Relaxed structures from a DFT study of gaseous CuBr2; name: copper dibromide

They can include metastable forms and fragments. An ion may have rearranged or come apart. Learned potentials proposed many of the starting structures.

The neutral form of CuBr2 (2 Br and 1 Cu atoms, doublet), relaxed in ωB97X-D3(BJ):
3
pbc="F F F"
Cu 0 0 0
Br -1.842 0.454 1.094
Br 1.843 -0.454 -1.094

The cation of CuBr2 (2 Br and 1 Cu atoms, charge +1, triplet), relaxed in ωB97X-D3(BJ):
3
pbc="F F F"
Cu 0.002 0.01 -0.001
Br -1.9 0.447 1.144
Br 1.899 -0.457 -1.143

The anion of CuBr2 (2 Br and 1 Cu atoms, charge -1, singlet), relaxed in ωB97X-D3(BJ):
3
pbc="F F F"
Cu 0 0 0
Br -1.935 0.465 1.107
Br 1.935 -0.465 -1.107
